Relaxed structures from a DFT study of the aqueous equilibrium [Pt(H2O)4]²⁺ + NH2OH ⇌ [Pt(NH2OH)(H2O)3]²⁺ + H2O; ligand, in any protonation state: hydroxylamine

They can include metastable forms and fragments. Learned potentials proposed many of the starting structures.

A dissolved species (9 H, 1 N, 4 O and 1 Pt atoms, charge +2, singlet), relaxed in B3LYP-D4 in a continuum of water:
15
pbc="F F F"
Pt 0.095 -0.181 0.225
N -0.684 0.126 -1.606
O -0.091 1.159 -2.363
H -1.7 0.299 -1.547
H -0.559 -0.715 -2.186
O 0.911 -0.465 2.122
O -1.773 -0.733 0.85
O 1.969 0.324 -0.426
H 0.253 -0.416 2.839
H -2.138 -0.13 1.524
H 1.956 0.844 -1.253
H -0.257 1.984 -1.869
H 1.35 -1.331 2.22
H -1.79 -1.626 1.243
H 2.459 0.86 0.227

A dissolved species (9 H, 1 N, 4 O and 1 Pt atoms, charge +2, singlet), relaxed in B3LYP-D4 in a continuum of water:
15
pbc="F F F"
Pt -0.06 -0.088 0.341
N 0.582 0.639 -1.428
O 0.115 -0.136 -2.512
H 1.613 0.644 -1.442
H 0.257 1.609 -1.556
O -0.372 -1.926 -0.497
O -0.741 -0.852 2.148
O 0.302 1.751 1.16
H -0.029 -1.262 2.674
H -0.355 -1.848 -1.474
H -0.514 2.191 1.466
H 0.897 1.708 1.933
H 0.692 0.056 -3.276
H -1.24 -2.306 -0.261
H -1.147 -0.179 2.724

A dissolved species (9 H, 1 N, 4 O and 1 Pt atoms, charge +2, singlet), relaxed in B3LYP-D4 in a continuum of water:
15
pbc="F F F"
Pt 0.122 -0.156 0.314
N -0.736 0.402 -1.426
O 0.229 0.727 -2.404
H -1.337 1.224 -1.263
H -1.329 -0.358 -1.794
O 1.03 -0.702 2.101
O -1.629 -1.087 0.818
O 1.884 0.72 -0.235
H 0.522 -0.428 2.887
H -2.156 -0.573 1.46
H 1.802 1.069 -1.148
H -0.203 1.315 -3.053
H 1.155 -1.665 2.183
H -1.484 -1.962 1.224
H 2.13 1.474 0.335

A dissolved species with 12 outer waters (33 H, 1 N, 16 O and 1 Pt atoms, charge +2, singlet), relaxed in B3LYP-D4 in a continuum of water:
51
pbc="F F F"
Pt 0.259 -0.655 -0.022
N -0.317 -1.145 -1.893
O -1.042 -0.157 -2.607
H -0.91 -1.984 -1.861
H 0.517 -1.361 -2.481
O 0.827 -0.11 1.907
O -1.482 -1.494 0.612
O 2.012 0.139 -0.745
H 0.299 0.706 2.164
H -2.045 -0.808 1.075
H 1.872 1.072 -1.099
H -1.582 0.384 -1.938
H 0.681 -0.8 2.613
H -1.331 -2.272 1.255
H 2.697 0.212 -0.015
O 2.307 0.149 -5.314
H 3.131 0.648 -5.423
H 1.664 0.792 -4.931
O -2.844 0.524 1.612
H -3.601 0.47 2.214
H -2.177 1.116 2.036
O -0.665 2.027 2.303
H -0.57 2.563 1.472
H -0.526 2.635 3.045
O 2.256 -1.52 -3.101
H 2.514 -0.95 -2.353
H 2.344 -0.947 -3.899
O 0.582 -1.94 3.849
H 1.448 -2.293 4.112
H 0.192 -1.59 4.667
O -0.541 3.239 -0.117
H -0.738 4.185 -0.192
H 0.267 3.083 -0.667
O 1.566 2.543 -1.696
H 2.345 3.108 -1.816
H 1.201 2.362 -2.603
O 3.555 0.245 1.397
H 2.717 0.223 1.903
H 3.952 1.109 1.592
O -1.056 -3.467 2.213
H -1.885 -3.748 2.667
H -0.494 -3.05 2.902
O 0.452 1.7 -3.991
H -0.154 2.277 -4.481
H -0.116 1.022 -3.552
O -2.415 1.416 -1.044
H -2.726 1.043 -0.193
H -1.779 2.119 -0.768
O -3.434 -4.267 3.353
H -3.882 -3.56 3.845
H -3.345 -4.99 3.995
